Relaxed point defects in Lu2Mo3O12 (Pbcn)

Each is one defect in a periodic cell, named by the atoms that it adds and removes. Nearby atoms may have rearranged, and its site needn't be the most stable one. Unless it was free, the lattice is the bulk crystal's, which may come from another functional.

V in place of one Lu atom (Lu7Mo12O48V, charge +2), relaxed in r2SCAN:
68
Lattice="0 9.877 0 0 0 9.9825 13.7534 0 0" pbc="T T T"
O 10.559 3.082 0.171
O 10.186 8.097 0.239
V 1.571 2.466 0.302
Lu 5.24 7.404 0.348
O 13.478 3.007 0.563
O 7.301 8.098 0.648
O 11.953 5.489 0.806
O 8.773 0.664 0.867
Mo 11.903 3.755 1.071
Mo 8.836 8.807 1.151
O 13.097 8.631 1.333
O 7.73 3.682 1.365
O 1.22 0.997 1.466
O 5.684 5.709 1.661
O 2.056 3.466 1.818
O 4.55 8.488 2.154
Mo 0.17 9.715 2.427
Mo 6.858 4.694 2.51
O 11.658 3.452 2.778
O 9.083 8.512 2.862
O 12.737 0.77 3.303
O 8.018 5.719 3.336
Mo 1.943 3.874 3.62
O 1.087 8.772 3.588
O 6.015 3.672 3.674
O 1.871 5.598 3.943
Mo 4.865 8.791 3.867
O 4.854 0.646 4.198
O 0.482 3.146 4.212
O 6.431 8.131 4.282
O 3.262 3.187 4.524
Lu 12.145 2.444 4.709
Lu 8.471 7.404 4.684
O 3.651 7.997 4.879
O 10.169 1.768 5.239
O 10.484 6.694 5.182
Lu 5.244 2.49 5.323
Lu 1.638 7.397 5.304
O 13.302 6.834 5.565
O 7.284 1.765 5.667
O 11.942 4.299 5.83
O 8.784 9.207 5.905
Mo 11.821 6.043 6.105
Mo 8.824 1.064 6.162
O 7.69 6.172 6.318
O 13.071 1.293 6.401
O 5.617 4.185 6.677
O 1.278 9.134 6.76
O 2.115 6.102 7.112
O 4.484 1.503 7.273
Mo 6.814 5.202 7.491
Mo 0.156 0.322 7.593
O 11.609 6.389 7.825
O 9.04 1.378 7.88
O 7.952 4.164 8.353
O 12.76 9.181 8.422
O 5.985 6.271 8.62
O 0.978 1.411 8.818
Mo 1.934 5.788 8.832
Mo 4.694 1.186 8.973
O 1.796 3.984 9.218
O 4.736 9.34 9.234
O 0.476 6.583 9.337
O 6.226 1.857 9.457
Lu 8.455 2.488 9.688
O 3.255 6.502 9.714
Lu 12.15 7.405 9.686
O 3.277 1.93 9.947

V in place of one Lu atom (Lu7Mo12O48V, atomic moments summing to 1.8 μB), loosely relaxed in r2SCAN:
68
Lattice="0 9.877 0 0 0 9.9825 13.7534 0 0" pbc="T T T"
O 10.499 3.082 0.18
O 10.172 8.082 0.202
V 1.526 2.45 0.3
Lu 5.198 7.431 0.332
O 13.379 3.036 0.591
O 7.309 8.069 0.666
O 8.768 0.647 0.838
O 11.895 5.511 0.828
Mo 11.848 3.768 1.093
Mo 8.846 8.79 1.133
O 7.732 3.7 1.373
O 13.037 8.571 1.371
O 1.174 0.883 1.523
O 5.689 5.727 1.671
O 2.061 3.511 1.921
O 4.556 8.479 2.175
Mo 6.857 4.712 2.518
Mo 0.139 9.666 2.458
O 11.6 3.456 2.811
O 9.128 8.51 2.849
O 8.023 5.74 3.343
O 12.704 0.736 3.352
O 1.088 8.726 3.614
O 6.027 3.694 3.686
Mo 1.94 3.9 3.651
O 1.898 5.648 3.929
Mo 4.878 8.795 3.882
O 4.87 0.651 4.196
O 0.464 3.19 4.273
O 6.457 8.149 4.287
O 3.283 3.214 4.566
Lu 12.188 2.428 4.693
Lu 8.502 7.426 4.667
O 3.686 8 4.909
O 10.156 1.801 5.223
O 10.484 6.688 5.177
Lu 5.199 2.499 5.343
Lu 1.642 7.385 5.309
O 7.287 1.79 5.627
O 13.302 6.78 5.583
O 11.896 4.274 5.861
O 8.795 9.231 5.879
Mo 8.821 1.094 6.139
Mo 11.81 6.017 6.119
O 7.723 6.221 6.325
O 13.019 1.265 6.38
O 5.665 4.225 6.652
O 1.265 9.102 6.721
O 2.142 6.105 7.073
O 4.53 1.511 7.232
Mo 6.847 5.233 7.488
Mo 0.125 0.28 7.568
O 11.575 6.362 7.831
O 9.027 1.406 7.858
O 7.985 4.191 8.342
O 12.719 9.136 8.411
O 6.022 6.286 8.628
O 0.949 1.335 8.735
Mo 1.951 5.8 8.809
Mo 4.733 1.178 8.957
O 1.838 4.063 9.15
O 4.797 9.307 9.217
O 0.47 6.59 9.316
O 6.271 1.885 9.456
Lu 8.425 2.49 9.684
O 3.29 6.519 9.706
Lu 12.195 7.389 9.695
O 3.401 1.872 9.893

V in place of one Lu atom (Lu7Mo12O48V, charge -2, atomic moments summing to 3.6 μB), relaxed in r2SCAN:
68
Lattice="0 9.877 0 0 0 9.9825 13.7534 0 0" pbc="T T T"
O 10.497 3.082 0.154
O 10.166 8.083 0.188
V 1.531 2.441 0.301
Lu 5.201 7.425 0.332
O 13.345 3.064 0.611
O 7.29 8.1 0.681
O 8.762 0.672 0.837
O 11.878 5.529 0.832
Mo 11.822 3.779 1.103
Mo 8.846 8.806 1.133
O 7.761 3.711 1.355
O 13.002 8.533 1.391
O 1.122 0.842 1.549
O 5.687 5.733 1.679
O 2.078 3.527 1.983
O 4.553 8.463 2.181
Mo 6.869 4.708 2.513
Mo 0.105 9.637 2.482
O 11.568 3.464 2.829
O 9.147 8.509 2.853
O 8.04 5.74 3.35
O 12.666 0.717 3.378
O 1.077 8.705 3.637
O 6.031 3.667 3.671
Mo 1.946 3.921 3.688
O 1.906 5.68 3.927
Mo 4.884 8.798 3.887
O 4.87 0.663 4.188
O 0.449 3.219 4.306
O 6.482 8.174 4.284
O 3.287 3.229 4.616
Lu 12.191 2.432 4.684
Lu 8.514 7.425 4.661
O 3.704 7.984 4.926
O 10.16 1.796 5.2
O 10.498 6.691 5.162
Lu 5.207 2.506 5.339
Lu 1.654 7.384 5.32
O 7.288 1.77 5.634
O 13.318 6.749 5.609
O 11.866 4.255 5.879
O 8.818 9.22 5.884
Mo 8.835 1.089 6.136
Mo 11.804 6.004 6.13
O 7.737 6.254 6.326
O 12.993 1.268 6.365
O 5.67 4.227 6.635
O 1.267 9.086 6.71
O 2.173 6.116 7.06
O 4.531 1.49 7.189
Mo 0.103 0.262 7.544
Mo 6.856 5.241 7.48
O 11.543 6.355 7.84
O 9.056 1.406 7.855
O 8.008 4.181 8.318
O 12.689 9.12 8.404
O 6.023 6.293 8.632
O 0.925 1.296 8.694
Mo 1.956 5.832 8.804
Mo 4.759 1.161 8.921
O 1.852 4.116 9.145
O 4.824 9.284 9.198
O 0.45 6.608 9.301
O 6.304 1.878 9.419
Lu 8.428 2.498 9.67
O 3.283 6.555 9.732
Lu 12.181 7.391 9.692
O 3.441 1.846 9.852

V in place of one Lu atom (Lu7Mo12O48V, charge -4, atomic moments summing to 3.6 μB), loosely relaxed in r2SCAN:
68
Lattice="0 9.877 0 0 0 9.9825 13.7534 0 0" pbc="T T T"
O 10.507 3.099 0.101
O 10.165 8.104 0.154
V 1.539 2.44 0.31
Lu 5.19 7.418 0.342
O 13.365 3.06 0.605
O 7.281 8.097 0.682
O 8.778 0.683 0.834
O 11.872 5.552 0.828
Mo 11.831 3.785 1.089
Mo 8.846 8.81 1.122
O 7.787 3.695 1.359
O 12.994 8.533 1.384
O 1.115 0.848 1.55
O 5.689 5.717 1.663
O 2.091 3.516 1.987
O 4.535 8.45 2.178
Mo 6.87 4.688 2.507
Mo 0.105 9.63 2.487
O 11.587 3.469 2.832
O 9.147 8.5 2.845
O 12.675 0.711 3.409
O 8.036 5.721 3.361
O 1.072 8.676 3.642
O 6.021 3.632 3.655
Mo 1.946 3.926 3.691
O 1.911 5.692 3.912
Mo 4.874 8.788 3.89
O 4.862 0.658 4.215
O 0.446 3.235 4.319
O 6.483 8.156 4.265
O 3.287 3.228 4.626
Lu 8.514 7.423 4.649
Lu 12.177 2.437 4.675
O 3.695 7.978 4.945
O 10.483 6.659 5.127
O 10.174 1.789 5.19
Lu 5.209 2.502 5.347
Lu 1.648 7.375 5.332
O 13.316 6.76 5.617
O 7.257 1.779 5.659
O 8.818 9.208 5.84
O 11.863 4.244 5.886
Mo 8.828 1.087 6.129
Mo 11.793 6.002 6.129
O 7.74 6.265 6.328
O 13.014 1.299 6.368
O 5.637 4.247 6.625
O 1.276 9.092 6.696
O 2.16 6.1 7.047
O 4.533 1.502 7.204
Mo 0.117 0.273 7.543
Mo 6.839 5.251 7.475
O 11.524 6.377 7.841
O 9.046 1.409 7.862
O 7.99 4.19 8.324
O 12.704 9.123 8.401
O 6.001 6.315 8.622
O 0.947 1.295 8.707
Mo 1.957 5.832 8.811
Mo 4.769 1.166 8.939
O 1.862 4.104 9.16
O 4.833 9.28 9.207
O 0.449 6.633 9.299
O 6.318 1.879 9.444
Lu 8.457 2.504 9.651
Lu 12.187 7.39 9.689
O 3.28 6.563 9.767
O 3.452 1.844 9.887

V in place of one Lu atom (Lu7Mo12O48V, charge -1, atomic moments summing to 2.7 μB), loosely relaxed in r2SCAN:
68
Lattice="0 9.877 0 0 0 9.9825 13.7534 0 0" pbc="T T T"
O 10.488 3.073 0.17
O 10.158 8.073 0.187
V 1.524 2.443 0.296
Lu 5.182 7.432 0.328
O 13.357 3.058 0.612
O 7.31 8.054 0.684
O 8.762 0.638 0.829
O 11.88 5.521 0.827
Mo 11.832 3.771 1.104
Mo 8.849 8.782 1.131
O 7.735 3.707 1.371
O 13.01 8.548 1.383
O 1.133 0.86 1.54
O 5.687 5.725 1.68
O 2.071 3.523 1.964
O 4.556 8.472 2.182
Mo 6.861 4.714 2.519
Mo 0.118 9.65 2.473
O 11.58 3.463 2.829
O 9.149 8.509 2.848
O 8.027 5.747 3.343
O 12.68 0.726 3.372
O 1.091 8.714 3.627
O 6.042 3.695 3.691
Mo 1.946 3.922 3.669
O 1.908 5.68 3.916
Mo 4.882 8.797 3.885
O 4.869 0.655 4.189
O 0.458 3.217 4.297
O 6.469 8.161 4.287
O 3.297 3.227 4.588
Lu 12.206 2.426 4.684
Lu 8.516 7.432 4.662
O 3.704 8.002 4.921
O 10.146 1.819 5.21
O 10.485 6.686 5.175
Lu 1.642 7.388 5.313
Lu 5.181 2.502 5.351
O 7.285 1.788 5.616
O 13.306 6.753 5.594
O 11.878 4.265 5.878
O 8.807 9.236 5.871
Mo 8.822 1.103 6.128
Mo 11.805 6.006 6.127
O 7.729 6.238 6.326
O 12.988 1.267 6.374
O 5.684 4.232 6.649
O 1.261 9.085 6.711
O 2.16 6.102 7.05
O 4.54 1.508 7.208
Mo 6.862 5.239 7.488
Mo 0.104 0.265 7.553
O 9.028 1.417 7.848
O 11.556 6.352 7.833
O 8.007 4.2 8.335
O 12.692 9.114 8.405
O 6.041 6.285 8.636
O 0.921 1.301 8.709
Mo 1.958 5.812 8.795
Mo 4.754 1.173 8.941
O 1.846 4.096 9.144
O 4.829 9.293 9.214
O 0.463 6.596 9.303
O 6.292 1.897 9.453
Lu 8.434 2.49 9.683
O 3.304 6.533 9.707
Lu 12.21 7.386 9.698
O 3.424 1.851 9.858

V in place of one Lu atom (Lu7Mo12O48V, charge +1, atomic moments summing to 0.9 μB), loosely relaxed in r2SCAN:
68
Lattice="0 9.877 0 0 0 9.9825 13.7534 0 0" pbc="T T T"
O 10.542 3.077 0.173
O 10.181 8.086 0.226
V 1.567 2.457 0.306
Lu 5.216 7.412 0.339
O 13.452 3.013 0.574
O 7.305 8.084 0.647
O 11.934 5.49 0.81
O 8.77 0.654 0.853
Mo 11.893 3.753 1.077
Mo 8.84 8.795 1.141
O 7.734 3.686 1.366
O 13.072 8.606 1.355
O 1.197 0.952 1.516
O 5.691 5.715 1.662
O 2.046 3.514 1.861
O 4.56 8.485 2.162
Mo 0.154 9.698 2.448
Mo 6.861 4.7 2.511
O 11.641 3.455 2.788
O 9.093 8.506 2.855
O 12.714 0.757 3.328
O 8.023 5.728 3.335
Mo 1.939 3.887 3.629
O 1.088 8.752 3.605
O 6.028 3.68 3.678
O 1.872 5.621 3.943
Mo 4.869 8.789 3.875
O 4.857 0.645 4.204
O 0.474 3.161 4.236
O 6.44 8.137 4.289
O 3.279 3.201 4.527
Lu 12.165 2.434 4.706
Lu 8.48 7.411 4.678
O 3.668 7.989 4.889
O 10.156 1.783 5.229
O 10.474 6.688 5.189
Lu 5.22 2.496 5.326
Lu 1.635 7.391 5.307
O 7.281 1.775 5.648
O 13.292 6.82 5.569
O 11.922 4.29 5.843
O 8.784 9.216 5.891
Mo 8.819 1.077 6.15
Mo 11.814 6.033 6.115
O 7.701 6.18 6.316
O 13.042 1.282 6.392
O 5.633 4.194 6.673
O 1.276 9.122 6.743
O 2.122 6.107 7.095
O 4.506 1.504 7.255
Mo 6.827 5.208 7.491
Mo 0.146 0.306 7.582
O 11.6 6.374 7.832
O 9.03 1.389 7.869
O 7.966 4.17 8.351
O 12.745 9.16 8.418
O 6.007 6.277 8.622
O 0.971 1.369 8.773
Mo 1.943 5.798 8.824
Mo 4.704 1.189 8.965
O 1.821 4.038 9.183
O 4.761 9.336 9.228
O 0.475 6.59 9.34
O 6.237 1.871 9.458
Lu 8.451 2.486 9.688
O 3.28 6.524 9.703
Lu 12.182 7.405 9.694
O 3.31 1.914 9.918

Ta in place of one Lu atom (Lu7Mo12O48Ta, charge +2), loosely relaxed in r2SCAN:
68
Lattice="0 9.877 0 0 0 9.9825 13.7534 0 0" pbc="T T T"
O 10.539 3.141 0.173
O 10.17 8.117 0.23
Ta 1.588 2.464 0.307
Lu 5.272 7.401 0.349
O 13.439 3.061 0.598
O 7.31 8.13 0.675
O 11.916 5.541 0.838
O 8.8 0.693 0.901
Mo 11.855 3.812 1.099
Mo 8.848 8.833 1.171
O 13.023 8.613 1.337
O 7.728 3.677 1.351
O 1.197 0.919 1.512
O 5.687 5.701 1.659
O 2.13 3.476 1.923
O 4.559 8.499 2.131
Mo 6.864 4.688 2.502
Mo 0.095 9.671 2.45
O 11.601 3.497 2.8
O 9.113 8.521 2.877
O 12.674 0.763 3.302
O 8.025 5.716 3.325
O 0.994 8.716 3.608
O 6.02 3.667 3.665
Mo 1.954 3.863 3.716
Mo 4.873 8.807 3.841
O 1.883 5.589 4.009
O 4.87 0.664 4.154
O 0.468 3.14 4.255
O 6.435 8.139 4.267
O 3.253 3.177 4.644
Lu 12.113 2.451 4.696
Lu 8.472 7.4 4.678
O 3.635 8.033 4.84
O 10.156 1.753 5.225
O 10.486 6.684 5.172
Lu 5.274 2.479 5.318
Lu 1.638 7.397 5.302
O 13.303 6.801 5.598
O 7.298 1.742 5.69
O 11.917 4.279 5.848
O 8.798 9.183 5.922
Mo 11.806 6.025 6.112
Mo 8.839 1.042 6.175
O 7.689 6.174 6.311
O 13.014 1.262 6.355
O 5.637 4.168 6.679
O 1.235 9.119 6.726
O 2.167 6.182 7.117
O 4.538 1.438 7.215
Mo 0.099 0.294 7.542
Mo 6.826 5.195 7.488
O 11.567 6.36 7.831
O 9.089 1.365 7.887
O 7.976 4.165 8.341
O 12.699 9.169 8.382
O 5.994 6.251 8.626
O 0.942 1.385 8.75
Mo 1.951 5.887 8.83
Mo 4.778 1.124 8.911
O 1.849 4.084 9.2
O 4.806 9.279 9.173
O 0.467 6.653 9.314
O 6.314 1.794 9.384
Lu 8.462 2.486 9.672
O 3.25 6.609 9.734
Lu 12.115 7.414 9.659
O 3.395 1.869 9.898

Ta in place of one Lu atom (Lu7Mo12O48Ta, atomic moments summing to 1.7 μB), loosely relaxed in r2SCAN:
68
Lattice="0 9.877 0 0 0 9.9825 13.7534 0 0" pbc="T T T"
O 10.508 3.117 0.154
O 10.15 8.095 0.193
Ta 1.555 2.454 0.293
Lu 5.221 7.421 0.332
O 13.412 3.08 0.615
O 7.31 8.091 0.688
O 11.901 5.549 0.828
O 8.783 0.666 0.869
Mo 11.831 3.804 1.104
Mo 8.851 8.806 1.149
O 12.977 8.606 1.344
O 7.722 3.688 1.351
O 1.154 0.897 1.539
O 5.689 5.715 1.675
O 2.119 3.464 1.964
O 4.56 8.485 2.157
Mo 6.862 4.696 2.508
Mo 0.086 9.652 2.472
O 11.593 3.497 2.825
O 9.143 8.51 2.861
O 8.034 5.72 3.33
O 12.667 0.754 3.358
O 1.02 8.69 3.627
O 6.031 3.674 3.676
Mo 1.964 3.892 3.718
Mo 4.885 8.802 3.862
O 1.901 5.636 3.965
O 4.91 0.663 4.153
O 0.457 3.201 4.289
O 6.451 8.126 4.277
Lu 12.156 2.444 4.685
O 3.271 3.184 4.654
Lu 8.503 7.409 4.659
O 3.666 8.046 4.884
O 10.14 1.78 5.203
O 10.491 6.688 5.156
Lu 5.228 2.484 5.34
Lu 1.634 7.394 5.313
O 13.307 6.75 5.627
O 7.293 1.765 5.669
O 11.872 4.266 5.883
O 8.795 9.201 5.892
Mo 11.792 6.01 6.13
Mo 8.834 1.064 6.152
O 7.719 6.206 6.315
O 12.973 1.293 6.371
O 5.676 4.197 6.663
O 1.239 9.096 6.715
O 2.178 6.145 7.065
O 4.538 1.457 7.189
Mo 0.086 0.286 7.525
Mo 6.86 5.214 7.487
O 11.512 6.356 7.833
O 9.079 1.378 7.866
O 8.013 4.177 8.324
O 12.685 9.129 8.369
O 6.036 6.257 8.639
O 0.913 1.353 8.745
Mo 1.963 5.878 8.804
Mo 4.787 1.142 8.908
O 1.843 4.105 9.194
O 4.846 9.274 9.185
O 0.452 6.644 9.286
O 6.327 1.843 9.405
Lu 8.462 2.484 9.672
O 3.275 6.594 9.746
Lu 12.168 7.404 9.673
O 3.419 1.846 9.869

Ta in place of one Lu atom (Lu7Mo12O48Ta, charge -2, atomic moments summing to 1.7 μB), relaxed in r2SCAN:
68
Lattice="0 9.877 0 0 0 9.9825 13.7534 0 0" pbc="T T T"
O 10.496 3.074 0.146
O 10.144 8.082 0.175
Ta 1.554 2.443 0.3
Lu 5.194 7.423 0.327
O 13.401 3.081 0.621
O 7.305 8.064 0.704
O 8.763 0.652 0.843
O 11.887 5.541 0.819
Mo 11.817 3.786 1.109
Mo 8.85 8.791 1.14
O 7.739 3.705 1.343
O 12.949 8.583 1.359
O 1.115 0.888 1.536
O 5.688 5.723 1.697
O 2.1 3.458 1.973
O 4.556 8.474 2.174
Mo 6.875 4.703 2.512
Mo 0.073 9.639 2.487
O 11.561 3.489 2.843
O 9.157 8.512 2.861
O 8.05 5.732 3.336
O 12.663 0.746 3.399
O 1.031 8.668 3.638
O 6.058 3.669 3.68
Mo 1.953 3.921 3.715
O 1.945 5.685 3.931
Mo 4.893 8.807 3.874
O 4.938 0.674 4.136
O 0.44 3.23 4.304
O 6.462 8.123 4.284
Lu 12.174 2.443 4.682
O 3.294 3.217 4.651
Lu 8.52 7.42 4.655
O 3.685 8.067 4.919
O 10.499 6.691 5.141
O 10.133 1.803 5.188
Lu 5.202 2.495 5.349
Lu 1.639 7.395 5.32
O 13.315 6.724 5.644
O 7.289 1.78 5.655
O 11.845 4.258 5.909
O 8.795 9.208 5.881
Mo 8.831 1.079 6.136
Mo 11.786 6.004 6.141
O 7.739 6.242 6.322
O 12.955 1.309 6.378
O 5.696 4.217 6.647
O 1.238 9.105 6.687
O 2.191 6.13 7.037
O 4.547 1.468 7.162
Mo 0.068 0.271 7.534
Mo 6.879 5.228 7.484
O 11.482 6.363 7.835
O 9.075 1.391 7.853
O 8.043 4.184 8.306
O 12.658 9.109 8.378
O 6.049 6.255 8.651
O 0.893 1.328 8.751
Mo 1.97 5.863 8.79
Mo 4.796 1.14 8.901
O 1.841 4.099 9.198
O 4.86 9.253 9.198
O 0.442 6.628 9.274
O 6.338 1.878 9.404
Lu 8.453 2.483 9.662
Lu 12.196 7.389 9.69
O 3.408 1.834 9.837
O 3.291 6.575 9.756

Ta in place of one Lu atom (Lu7Mo12O48Ta, charge -4), loosely relaxed in r2SCAN:
68
Lattice="0 9.877 0 0 0 9.9825 13.7534 0 0" pbc="T T T"
O 10.487 3.057 0.131
O 10.123 8.09 0.115
Ta 1.545 2.435 0.296
Lu 5.183 7.43 0.326
O 13.401 3.098 0.611
O 7.293 8.08 0.697
O 8.766 0.665 0.844
O 11.855 5.553 0.816
Mo 11.805 3.788 1.101
Mo 8.851 8.797 1.123
O 7.756 3.723 1.328
O 12.903 8.58 1.36
O 1.089 0.886 1.518
O 5.694 5.741 1.695
O 2.08 3.441 1.977
O 4.566 8.486 2.167
Mo 6.888 4.716 2.507
Mo 0.065 9.627 2.489
O 11.543 3.465 2.838
O 9.171 8.515 2.846
O 8.075 5.744 3.333
O 12.664 0.743 3.419
O 1.054 8.644 3.614
O 6.07 3.673 3.674
Mo 1.957 3.932 3.714
O 1.973 5.707 3.929
Mo 4.912 8.82 3.873
O 4.96 0.691 4.148
O 0.425 3.257 4.308
O 6.493 8.135 4.275
O 3.305 3.204 4.644
Lu 8.538 7.435 4.646
Lu 12.186 2.45 4.679
O 3.705 8.075 4.929
O 10.523 6.725 5.113
O 10.13 1.845 5.163
Lu 5.205 2.518 5.348
Lu 1.661 7.406 5.314
O 7.287 1.801 5.665
O 13.341 6.728 5.659
O 11.831 4.271 5.886
O 8.818 9.227 5.854
Mo 8.843 1.103 6.127
Mo 11.794 6.019 6.133
O 7.788 6.276 6.334
O 12.915 1.329 6.388
O 5.697 4.282 6.593
O 1.255 9.142 6.643
O 2.204 6.172 7.043
O 4.561 1.548 7.173
Mo 0.06 0.271 7.521
Mo 6.885 5.256 7.472
O 9.093 1.411 7.848
O 11.462 6.37 7.83
O 8.021 4.179 8.3
O 12.659 9.09 8.378
O 6.047 6.283 8.641
O 0.876 1.324 8.744
Mo 1.965 5.86 8.797
Mo 4.789 1.135 8.908
O 1.85 4.092 9.198
O 4.836 9.234 9.183
O 0.415 6.601 9.278
O 6.361 1.84 9.42
Lu 8.446 2.486 9.655
Lu 12.188 7.389 9.686
O 3.388 1.815 9.848
O 3.299 6.559 9.776

Ta in place of one Lu atom (Lu7Mo12O48Ta, charge -1, atomic moments summing to 2.6 μB), loosely relaxed in r2SCAN:
68
Lattice="0 9.877 0 0 0 9.9825 13.7534 0 0" pbc="T T T"
O 10.495 3.093 0.162
O 10.142 8.085 0.182
Ta 1.555 2.445 0.297
Lu 5.198 7.423 0.328
O 13.401 3.082 0.622
O 7.308 8.075 0.697
O 11.887 5.548 0.829
O 8.773 0.655 0.86
Mo 11.824 3.799 1.112
Mo 8.85 8.795 1.144
O 7.731 3.697 1.354
O 12.958 8.584 1.362
O 1.132 0.886 1.529
O 5.692 5.718 1.683
O 2.107 3.47 1.971
O 4.561 8.479 2.167
Mo 6.869 4.703 2.512
Mo 0.079 9.645 2.482
O 11.56 3.488 2.837
O 9.155 8.508 2.859
O 8.041 5.731 3.334
O 12.652 0.747 3.367
O 1.032 8.677 3.628
O 6.049 3.68 3.682
Mo 1.954 3.908 3.715
Mo 4.891 8.805 3.869
O 1.932 5.666 3.951
O 4.913 0.668 4.148
O 0.445 3.208 4.291
O 6.463 8.136 4.282
Lu 12.171 2.439 4.68
O 3.29 3.209 4.65
Lu 8.514 7.418 4.659
O 3.684 8.051 4.901
O 10.132 1.793 5.196
O 10.49 6.685 5.157
Lu 5.205 2.492 5.345
Lu 1.637 7.395 5.315
O 13.307 6.736 5.629
O 7.293 1.772 5.652
O 11.859 4.26 5.896
O 8.8 9.208 5.886
Mo 8.831 1.075 6.143
Mo 11.791 6.003 6.135
O 7.73 6.225 6.32
O 12.958 1.29 6.366
O 5.695 4.213 6.655
O 1.242 9.103 6.692
O 2.187 6.142 7.052
O 4.554 1.475 7.174
Mo 0.074 0.271 7.53
Mo 6.874 5.223 7.488
O 11.506 6.355 7.835
O 9.073 1.39 7.857
O 8.032 4.188 8.32
O 12.665 9.121 8.384
O 6.053 6.261 8.645
O 0.897 1.337 8.736
Mo 1.961 5.867 8.798
Mo 4.793 1.138 8.905
O 1.849 4.1 9.193
O 4.855 9.26 9.193
O 0.444 6.628 9.29
O 6.339 1.869 9.399
Lu 8.455 2.483 9.671
O 3.293 6.58 9.74
Lu 12.19 7.398 9.684
O 3.41 1.835 9.844

Ta in place of one Lu atom (Lu7Mo12O48Ta, charge +1, atomic moments summing to 0.9 μB), relaxed in r2SCAN:
68
Lattice="0 9.877 0 0 0 9.9825 13.7534 0 0" pbc="T T T"
O 10.52 3.128 0.156
O 10.168 8.097 0.207
Ta 1.566 2.463 0.294
Lu 5.247 7.418 0.339
O 13.417 3.052 0.587
O 7.317 8.107 0.68
O 11.922 5.54 0.83
O 8.805 0.674 0.883
Mo 11.842 3.801 1.088
Mo 8.86 8.812 1.157
O 13.002 8.608 1.335
O 7.73 3.683 1.357
O 1.175 0.903 1.521
O 5.689 5.71 1.666
O 2.144 3.466 1.931
O 4.573 8.494 2.15
Mo 6.862 4.694 2.507
Mo 0.1 9.655 2.456
O 11.613 3.496 2.804
O 9.141 8.506 2.866
O 12.68 0.756 3.329
O 8.023 5.721 3.334
O 1.023 8.712 3.623
O 6.022 3.673 3.671
Mo 1.964 3.871 3.703
Mo 4.883 8.807 3.858
O 1.893 5.603 3.978
O 4.869 0.667 4.162
O 0.476 3.158 4.255
O 6.453 8.156 4.285
O 3.268 3.192 4.644
Lu 12.142 2.441 4.674
Lu 8.491 7.407 4.67
O 3.662 8.022 4.862
O 10.156 1.772 5.216
O 10.485 6.668 5.166
Lu 5.255 2.482 5.333
Lu 1.641 7.39 5.299
O 13.303 6.787 5.583
O 7.3 1.748 5.667
O 11.922 4.268 5.855
O 8.817 9.194 5.908
Mo 11.811 6.012 6.109
Mo 8.843 1.055 6.16
O 7.707 6.193 6.316
O 13.003 1.265 6.355
O 5.662 4.183 6.674
O 1.229 9.109 6.715
O 2.159 6.168 7.083
O 4.545 1.439 7.198
Mo 0.091 0.284 7.535
Mo 6.848 5.206 7.49
O 11.57 6.358 7.822
O 9.081 1.378 7.873
O 7.997 4.17 8.337
O 12.681 9.165 8.375
O 6.022 6.256 8.635
O 0.938 1.366 8.734
Mo 1.967 5.887 8.816
Mo 4.786 1.135 8.911
O 1.841 4.105 9.196
O 4.817 9.276 9.177
O 0.47 6.664 9.298
O 6.322 1.817 9.405
Lu 8.457 2.481 9.678
O 3.277 6.59 9.745
Lu 12.157 7.4 9.667
O 3.416 1.864 9.872

W in place of one Lu atom (Lu7Mo12O48W, charge +3), loosely relaxed in r2SCAN:
68
Lattice="0 9.877 0 0 0 9.9825 13.7534 0 0" pbc="T T T"
O 10.566 3.133 0.167
O 10.177 8.125 0.245
W 1.584 2.467 0.304
Lu 5.293 7.391 0.361
O 13.494 3.041 0.585
O 7.307 8.145 0.675
O 11.941 5.524 0.823
O 8.804 0.703 0.912
Mo 11.877 3.802 1.086
Mo 8.845 8.844 1.18
O 13.046 8.625 1.331
O 7.737 3.678 1.354
O 1.207 0.965 1.452
O 5.683 5.693 1.66
O 2.11 3.437 1.861
O 4.552 8.506 2.125
Mo 0.11 9.686 2.434
Mo 6.866 4.684 2.506
O 11.625 3.49 2.781
O 9.102 8.527 2.884
O 12.694 0.778 3.276
O 8.02 5.716 3.327
O 1.009 8.743 3.593
O 6.017 3.658 3.664
Mo 1.954 3.85 3.695
Mo 4.867 8.807 3.837
O 1.868 5.567 4.005
O 4.842 0.663 4.163
O 0.48 3.114 4.225
O 6.428 8.147 4.264
O 3.245 3.17 4.619
Lu 12.093 2.457 4.703
Lu 8.461 7.398 4.687
O 3.625 8.018 4.826
O 10.164 1.743 5.239
O 10.487 6.683 5.172
Lu 5.294 2.475 5.313
Lu 1.64 7.4 5.296
O 13.302 6.837 5.574
O 7.295 1.725 5.708
O 11.953 4.294 5.825
O 8.806 9.174 5.94
Mo 11.817 6.04 6.097
Mo 8.841 1.03 6.189
O 7.671 6.159 6.308
O 13.037 1.269 6.365
O 5.612 4.157 6.69
O 1.247 9.135 6.742
O 2.142 6.172 7.13
O 4.518 1.44 7.24
Mo 6.809 5.188 7.488
Mo 0.119 0.312 7.552
O 11.595 6.377 7.821
O 9.088 1.357 7.9
O 7.958 4.157 8.345
O 12.733 9.195 8.403
O 5.977 6.25 8.624
O 0.963 1.438 8.788
Mo 1.943 5.872 8.839
Mo 4.759 1.127 8.927
O 1.831 4.028 9.234
O 4.773 9.292 9.187
O 0.472 6.638 9.335
O 6.289 1.789 9.401
Lu 8.462 2.489 9.676
O 3.241 6.586 9.731
Lu 12.093 7.418 9.654
O 3.321 1.891 9.924
